Relaxed surfaces of AuZn7Ta16O48 (C2/m)

Miller indices refer to the conventional cell with roughly a = 13.5 Å, b = 13.4 Å, c = 9.2 Å, beta = 89.4°. A slab's termination, or an adsorbate's site, needn't be the most stable one. Unless it was free, the lattice is the bulk crystal's, which may come from another functional.

A (110) slab (2 Au, 96 O, 32 Ta and 14 Zn atoms, net moment 2 μB), relaxed in r2SCAN with the first 84 atoms held:
144
Lattice="9.228 0 0 0.0494 9.5124 0 0 0 33.6346" pbc="T T F"
O 0.082 1.549 11.841
O 0.099 6.292 11.84
O 6.33 1.468 11.915
O 3.096 6.223 11.911
O 6.33 6.22 11.908
O 3.076 1.545 12.009
O 7.672 3.84 12.34
O 1.764 8.611 12.337
O 7.714 8.601 12.332
O 1.713 3.893 12.393
O 4.707 3.922 12.422
O 4.72 8.708 12.389
Zn 0.074 0.065 13.317
Ta 3.14 0.067 13.286
Ta 6.237 0.063 13.348
Zn 0.099 4.821 13.317
Ta 3.18 4.837 13.332
Ta 6.246 4.806 13.301
O 4.706 0.934 14.244
O 4.719 5.72 14.212
O 7.713 5.75 14.241
O 1.712 1.042 14.302
O 7.662 1.031 14.296
O 1.754 5.802 14.293
O 6.35 8.098 14.624
O 3.096 3.422 14.725
O 6.33 3.419 14.722
O 3.096 8.174 14.719
O 0.099 3.351 14.794
O 0.116 8.093 14.793
Ta 7.808 7.147 15.633
Zn 4.713 2.429 15.72
Ta 1.666 2.458 15.662
Ta 7.76 2.487 15.691
Ta 1.695 7.2 15.685
Zn 4.745 7.224 15.708
O 0.099 1.586 16.566
O 6.35 6.144 16.587
O 0.116 6.312 16.582
O 3.061 1.481 16.659
O 6.365 1.494 16.672
O 3.096 6.239 16.663
O 7.45 8.483 16.962
O 1.764 3.859 17.111
O 7.714 3.853 17.101
O 1.819 8.612 17.091
O 4.72 3.912 17.208
O 4.737 8.702 17.18
Ta 6.252 0.062 18.048
Au 0.099 0.087 18.073
Ta 3.174 0.112 18.098
Zn 0.124 4.843 18.073
Ta 3.189 4.812 18.075
Ta 6.286 4.874 18.071
O 4.755 5.774 18.938
O 4.739 0.984 18.966
O 1.761 5.832 19.045
O 7.711 5.827 19.035
O 7.656 1.073 19.055
O 2.025 1.202 19.184
O 6.379 3.447 19.483
O 3.11 8.192 19.474
O 6.414 8.205 19.486
O 0.132 3.373 19.564
O 3.125 3.542 19.559
O 0.148 8.099 19.58
Zn 4.73 2.462 20.438
Zn 4.762 7.257 20.426
Ta 1.667 2.538 20.513
Ta 7.78 2.486 20.461
Ta 1.716 7.199 20.455
Ta 7.809 7.228 20.484
O 6.379 1.512 21.427
O 0.132 1.592 21.353
O 0.148 6.335 21.352
O 3.145 6.267 21.424
O 6.379 6.263 21.421
O 3.125 1.588 21.522
O 7.763 8.644 21.844
O 1.813 8.654 21.85
O 1.763 3.936 21.905
O 7.722 3.883 21.852
O 4.756 3.965 21.934
O 4.769 8.752 21.902
O 7.555 9.329 7.332
O 1.869 9.401 7.364
O 7.568 4.106 7.548
O 1.85 4.092 7.57
O 4.709 4.206 7.656
O 4.715 8.833 7.661
Zn 0.091 3.938 8.018
Au 0.058 0.579 8.255
Ta 3.153 0.031 8.621
Ta 6.194 0.013 8.597
Ta 3.169 4.738 8.694
Ta 6.261 4.745 8.692
O 4.686 1.238 9.269
O 7.571 1.307 9.412
O 4.712 5.943 9.384
O 1.926 6.048 9.433
O 7.497 6.041 9.442
O 1.865 1.319 9.51
O 3.062 8.309 10
O 6.38 8.317 9.998
O 0.091 3.352 10.063
O 3.114 3.532 10.113
O 6.295 3.504 10.08
O 0.107 8.091 10.11
Ta 1.615 7.186 10.913
Ta 7.815 7.197 10.929
Zn 4.693 2.377 10.964
Ta 7.764 2.429 10.988
Ta 1.61 2.492 11.011
Zn 4.717 7.119 10.976
Zn 0.116 0.047 22.791
Ta 3.18 0.101 22.807
Ta 6.255 0.09 22.832
Zn 0.14 4.821 22.834
Ta 6.29 4.833 22.827
Ta 3.235 4.85 22.852
O 1.708 1.23 23.697
O 7.74 1.221 23.682
O 1.777 6.007 23.694
O 7.781 5.972 23.675
O 4.751 0.989 23.762
O 4.771 5.768 23.758
O 6.579 3.755 24.346
O 6.614 8.493 24.325
O 0.128 3.638 24.427
O 2.927 3.751 24.354
O 0.159 8.39 24.393
O 2.949 8.543 24.359
Ta 1.669 2.427 25.101
Ta 7.813 2.417 25.093
Ta 1.721 7.213 25.096
Ta 7.86 7.176 25.082
Zn 4.736 1.652 25.703
Zn 4.786 6.437 25.716
O 0.124 1.85 26.117
O 0.173 6.637 26.115
O 2.996 1.835 26.245
O 6.48 1.838 26.234
O 3.043 6.609 26.241
O 6.531 6.604 26.235

A (110) slab (2 Au, 96 O, 32 Ta and 14 Zn atoms, net moment 2 μB), relaxed in r2SCAN with the first 84 atoms held:
144
Lattice="9.228 0 0 0.0494 9.5124 0 0 0 33.6021" pbc="T T F"
O 4.739 0.984 11.792
O 4.755 5.774 11.763
O 7.656 1.073 11.881
O 1.761 5.832 11.871
O 7.711 5.827 11.86
O 2.025 1.202 12.009
O 6.379 3.447 12.308
O 3.11 8.192 12.299
O 6.414 8.205 12.312
O 0.132 3.373 12.389
O 3.125 3.542 12.384
O 0.148 8.099 12.405
Ta 1.667 2.538 13.339
Zn 4.73 2.462 13.263
Ta 7.78 2.486 13.287
Ta 1.716 7.199 13.281
Ta 7.809 7.228 13.31
Zn 4.762 7.257 13.252
O 0.132 1.592 14.179
O 0.148 6.335 14.178
O 3.145 6.267 14.25
O 6.379 6.263 14.246
O 6.379 1.512 14.253
O 3.125 1.588 14.347
O 1.763 3.936 14.731
O 7.722 3.883 14.678
O 7.763 8.644 14.67
O 1.813 8.654 14.676
O 4.769 8.752 14.727
O 4.756 3.965 14.76
Ta 3.189 0.11 15.624
Ta 6.295 4.849 15.64
Zn 0.124 0.108 15.655
Ta 6.286 0.106 15.686
Zn 0.148 4.864 15.655
Ta 3.23 4.88 15.67
O 4.768 5.763 16.55
O 4.755 0.977 16.582
O 1.761 1.085 16.64
O 7.711 1.074 16.634
O 1.803 5.846 16.631
O 7.762 5.793 16.579
O 6.399 8.141 16.962
O 0.148 3.394 17.132
O 3.145 3.466 17.063
O 6.379 3.462 17.06
O 0.165 8.137 17.131
O 3.145 8.217 17.057
Ta 1.716 2.501 18
Ta 7.809 2.53 18.029
Ta 1.745 7.243 18.023
Ta 7.857 7.191 17.971
Zn 4.794 7.267 18.046
Zn 4.762 2.472 18.058
O 0.148 1.63 18.904
O 6.399 6.187 18.925
O 0.165 6.355 18.92
O 3.11 1.524 18.998
O 6.414 1.537 19.01
O 3.145 6.282 19.001
O 7.5 8.527 19.3
O 1.813 3.902 19.449
O 7.763 3.897 19.439
O 1.868 8.656 19.429
O 4.769 3.955 19.546
O 4.786 8.745 19.518
Au 0.148 0.13 20.411
Ta 6.301 0.105 20.386
Ta 3.223 0.155 20.436
Zn 0.173 4.886 20.411
Ta 3.239 4.855 20.413
Ta 6.335 4.917 20.409
O 4.788 1.027 21.304
O 4.805 5.817 21.276
O 7.706 1.117 21.393
O 1.811 5.875 21.383
O 7.761 5.87 21.373
O 2.074 1.246 21.522
O 6.429 3.49 21.821
O 3.16 8.235 21.812
O 6.464 8.248 21.824
O 0.181 3.417 21.902
O 3.175 3.585 21.897
O 0.198 8.143 21.918
O 6.375 7.637 7.336
O 2.955 7.772 7.446
O 3.013 3.171 7.5
O 6.472 3.161 7.482
O 0.127 3.144 7.633
O 0.078 7.801 7.593
Zn 4.694 7.952 8.035
Zn 4.747 3.376 8.063
Ta 7.723 7.118 8.49
Ta 1.688 2.561 8.623
Ta 7.791 2.558 8.621
Ta 1.629 7.227 8.609
O 0.113 1.299 9.183
O 6.538 5.755 9.272
O 0.101 6.013 9.287
O 2.847 1.191 9.379
O 6.6 1.2 9.374
O 2.886 5.918 9.379
O 7.43 8.262 9.874
O 4.736 8.728 9.941
O 4.724 3.9 10.029
O 1.802 8.436 10.012
O 1.736 3.696 10.083
O 7.769 3.676 10.09
Au 0.08 0.078 10.864
Ta 3.179 0.128 10.919
Ta 6.254 0.07 10.854
Zn 0.134 4.897 10.924
Ta 3.218 4.851 10.916
Ta 6.295 4.863 10.913
Zn 4.81 7.348 22.74
Zn 4.789 2.577 22.782
Ta 7.858 2.557 22.791
Ta 1.754 7.266 22.8
Ta 7.875 7.271 22.811
Ta 1.724 2.591 22.863
O 6.409 6.145 23.647
O 3.227 6.155 23.65
O 6.392 1.41 23.658
O 0.188 1.632 23.713
O 0.196 6.365 23.716
O 3.211 1.474 23.767
O 7.592 3.629 24.315
O 2.046 8.398 24.294
O 7.603 8.364 24.323
O 4.827 8.52 24.336
O 2.01 3.671 24.396
O 4.816 3.766 24.403
Ta 3.24 0.189 25.087
Ta 6.323 0.195 25.056
Ta 3.283 4.988 25.089
Ta 6.358 4.96 25.072
Zn 0.179 0.948 25.665
Zn 0.22 5.748 25.689
O 4.797 0.699 26.125
O 4.833 5.547 26.106
O 1.905 0.746 26.24
O 7.661 0.787 26.186
O 7.703 5.544 26.2
O 1.969 5.636 26.219

A (010) slab (2 Au, 96 O, 32 Ta and 14 Zn atoms, net moment 2 μB), relaxed in r2SCAN with the first 60 atoms held:
144
Lattice="9.228 0 0 0.0989 13.4832 0 0 0 27.7216" pbc="T T F"
Zn 0 0 12.176
Ta 3.081 0.022 12.176
O 4.62 1.268 12.176
O 7.614 1.31 12.176
O 1.655 1.384 12.176
Ta 7.709 3.282 12.176
Ta 1.596 3.356 12.176
Zn 4.646 3.39 12.176
O 7.352 5.167 12.176
O 1.72 5.349 12.176
O 4.638 5.476 12.176
Au 0.049 6.742 12.176
Ta 6.202 6.706 12.176
Ta 3.124 6.777 12.176
O 4.689 8.007 12.176
O 7.607 8.134 12.176
O 1.975 8.316 12.176
Zn 4.681 10.093 12.176
Ta 7.731 10.127 12.176
Ta 1.618 10.201 12.176
O 7.672 12.099 12.176
O 1.713 12.173 12.176
O 4.707 12.215 12.176
Ta 6.246 13.461 12.176
O 9.245 3.36 13.438
O 0.082 10.123 13.438
O 2.997 3.366 13.547
O 6.33 10.118 13.547
O 6.251 3.244 13.561
O 3.076 10.239 13.561
O 2.997 0.002 14.161
O 3.011 6.733 14.161
O 6.315 6.751 14.161
O 6.33 13.481 14.161
O 0 0 14.26
O 0.049 6.742 14.302
Ta 7.661 0.021 15.505
O 1.665 1.995 15.544
O 7.615 1.984 15.54
Zn 0.025 3.371 15.531
Ta 6.187 3.391 15.508
O 4.657 4.641 15.487
O 7.612 4.746 15.519
O 1.662 4.758 15.522
Zn 4.663 6.742 15.496
O 1.715 8.737 15.519
O 7.665 8.725 15.522
O 4.67 8.842 15.487
Zn 0.074 10.112 15.531
Ta 3.14 10.092 15.508
O 1.712 11.499 15.54
O 7.662 11.488 15.544
Ta 1.666 13.463 15.505
Zn 4.614 0 15.567
O 4.621 2.101 15.575
Ta 3.09 3.35 15.555
Ta 1.617 6.721 15.557
Ta 7.71 6.762 15.557
Ta 6.237 10.133 15.555
O 4.706 11.382 15.575
O 2.85 0.011 7.385
O 6.322 6.728 7.448
O 3.005 6.755 7.448
O 6.477 13.472 7.385
O 0 0 7.598
O 0.049 6.742 7.586
Zn 4.614 0 7.692
O 4.623 2.216 8.417
Zn 4.663 6.742 8.382
O 4.704 11.267 8.417
O 7.591 2.065 8.636
O 7.598 4.645 8.646
O 1.702 4.675 8.612
O 1.729 8.838 8.646
O 7.625 8.809 8.612
O 1.736 11.418 8.636
Ta 1.568 0.013 8.718
O 1.661 2.095 8.656
O 4.644 4.642 8.734
Ta 7.673 6.72 8.658
Ta 1.654 6.763 8.658
O 4.683 8.842 8.734
O 7.666 11.388 8.656
Ta 7.759 13.47 8.718
Ta 6.184 3.347 8.935
Ta 3.083 3.386 8.929
Zn 9.248 3.362 8.917
Zn 0.079 10.121 8.917
Ta 3.142 10.136 8.935
Ta 6.244 10.097 8.929
O 0 0 10.105
O 0.049 6.742 10.076
O 2.907 6.733 10.238
O 6.42 6.751 10.238
O 2.846 0.009 10.252
O 6.481 13.474 10.252
O 6.185 3.236 10.772
O 3.069 3.344 10.783
O 6.258 10.14 10.783
O 3.142 10.247 10.772
O 9.249 3.371 10.911
O 0.077 10.112 10.911
O 0 0 16.703
O 0.049 6.742 16.811
O 6.179 0.008 16.933
O 3.115 6.729 16.925
O 6.212 6.755 16.925
O 3.148 13.476 16.933
O 2.865 3.414 17.464
O 6.42 3.354 17.457
O 2.907 10.129 17.457
O 6.462 10.069 17.464
O 0.029 3.395 17.611
O 9.298 10.088 17.611
Ta 6.146 0.011 18.779
Zn 0.049 6.742 18.798
Ta 3.125 6.72 18.778
Ta 6.202 6.763 18.778
Ta 3.181 13.472 18.779
Ta 1.583 3.41 19.018
Ta 7.664 3.413 18.989
Ta 1.663 10.07 18.989
Ta 7.744 10.074 19.018
O 1.671 5.48 19.075
O 4.667 5.521 19.143
O 7.599 5.457 19.062
O 1.728 8.027 19.062
O 4.66 7.962 19.143
O 7.656 8.003 19.075
Au 0 0 19.232
O 4.617 1.225 19.165
O 1.774 1.344 19.158
O 7.505 1.313 19.172
O 7.553 12.139 19.158
O 1.821 12.17 19.172
O 4.71 12.258 19.165
Zn 4.635 3.339 19.859
Zn 4.692 10.144 19.859
O 9.245 3.362 20.118
O 0.082 10.121 20.118
O 6.384 3.415 20.317
O 2.89 3.453 20.321
O 6.437 10.03 20.321
O 2.943 10.068 20.317

A (100) slab (2 Au, 96 O, 32 Ta and 14 Zn atoms), relaxed in r2SCAN with the first 60 atoms held:
144
Lattice="9.228 0 0 0 13.4219 0 0 0 28.3832" pbc="T T F"
Zn 0.049 0 12.208
Ta 3.131 0 12.23
Ta 6.196 0 12.186
O 3.046 1.985 12.21
O 6.281 1.985 12.206
O 0.049 2.084 12.208
Ta 1.617 3.329 12.187
Ta 7.71 3.329 12.229
Zn 4.663 3.391 12.208
O 0.049 4.585 12.208
O 3.011 4.726 12.199
O 6.315 4.726 12.217
Au 0.049 6.711 12.208
Ta 3.124 6.711 12.243
Ta 6.202 6.711 12.173
O 3.011 8.696 12.199
O 6.315 8.696 12.217
O 0.049 8.837 12.208
Zn 4.663 10.031 12.208
Ta 1.617 10.092 12.187
Ta 7.71 10.092 12.229
O 0.049 11.338 12.208
O 3.046 11.437 12.21
O 6.281 11.437 12.206
O 4.669 0 13.476
O 7.663 0 13.518
O 4.689 6.711 13.474
O 1.704 0 13.592
O 7.607 6.711 13.6
O 1.975 6.711 13.782
O 1.715 3.368 14.203
O 7.665 3.364 14.192
O 1.715 10.054 14.203
O 7.665 10.058 14.192
O 4.67 3.4 14.309
O 4.67 10.022 14.309
Ta 7.759 0 15.49
O 6.301 1.385 15.452
O 6.301 12.037 15.452
Ta 1.646 0 15.564
Zn 4.695 0 15.598
O 0.066 1.262 15.568
O 3.046 1.372 15.573
Ta 6.237 3.332 15.599
Zn 0.074 3.355 15.579
Ta 3.14 3.379 15.558
O 6.33 5.339 15.584
O 0.082 5.449 15.589
Zn 4.681 6.711 15.56
Ta 7.731 6.711 15.593
O 0.082 7.973 15.589
O 6.33 8.083 15.584
Ta 3.14 10.043 15.558
Zn 0.074 10.066 15.579
Ta 6.237 10.09 15.599
O 3.046 12.05 15.573
O 0.066 12.16 15.568
O 3.076 5.326 15.705
Ta 1.618 6.711 15.667
O 3.076 8.096 15.705
O 7.505 3.181 7.294
O 1.713 3.275 7.266
Zn 9.212 3.725 7.549
O 4.603 10.117 7.537
O 1.456 10.215 7.49
O 4.615 3.094 7.64
O 6.651 8.295 8.122
O 0.001 5.616 8.207
O 0.003 0.932 8.349
O 2.845 8.072 8.312
O 6.614 11.826 8.325
O 6.347 5.326 8.428
O 2.944 5.313 8.454
Ta 2.917 10.033 8.498
O 6.217 1.09 8.619
Ta 2.948 3.258 8.616
O 3.041 12.131 8.609
O 2.875 1.241 8.659
Ta 6.279 3.216 8.656
Ta 7.64 6.77 8.706
Ta 1.654 6.731 8.8
O 0.054 7.966 8.786
Ta 6.039 10.009 8.825
Zn 4.518 0.16 8.927
O 0.051 11.993 8.945
Ta 7.715 13.292 8.894
Ta 1.543 13.273 8.99
Zn 0.087 9.945 9.099
Zn 4.645 5.519 9.46
O 4.647 3.613 10.057
O 4.709 9.983 10.089
O 7.577 10.023 10.123
O 7.43 3.243 10.204
O 1.829 3.308 10.221
O 1.812 10.064 10.186
O 7.298 6.776 10.469
O 1.943 6.691 10.577
O 7.631 13.388 10.736
O 1.621 0.004 10.825
O 4.654 6.717 10.914
O 4.649 13.401 10.894
O 4.7 3.29 16.831
O 4.643 10.126 16.813
O 7.715 3.337 16.945
O 1.651 3.359 16.944
O 1.649 10.062 16.91
O 7.63 10.102 16.859
O 7.401 0.07 17.311
O 7.562 6.639 17.487
O 1.779 0.002 17.593
O 4.725 0.056 17.637
O 1.844 6.672 17.557
O 4.705 6.694 17.649
Ta 7.706 3.328 18.825
Ta 1.662 3.35 18.809
Ta 1.652 10.038 18.765
Zn 4.714 10.013 18.786
O 0.106 1.976 18.928
Zn 4.704 3.33 18.85
O 0.163 11.372 18.943
Ta 6.163 13.334 18.947
Au 0.172 13.384 18.865
Ta 6.301 6.793 19.018
O 3.098 8.771 19.044
O 6.321 8.754 19.011
O 6.18 11.382 18.966
O 3.001 2.039 19.145
O 3.08 4.605 19.074
O 6.363 4.619 19.065
Ta 3.187 6.706 19.065
O 6.345 2.043 19.152
O 2.997 11.369 19.154
O 0.18 8.923 19.282
Ta 3.102 13.39 19.345
O 0.079 4.334 19.382
Ta 7.715 10.146 19.367
O 7.805 13.324 19.956
O 4.741 6.647 20.166
Zn 0.135 7.003 20.179
O 4.777 0.028 20.251
O 7.607 6.705 20.319
O 1.89 6.71 20.385
O 2.046 0.034 20.727
O 7.657 10.202 21.075
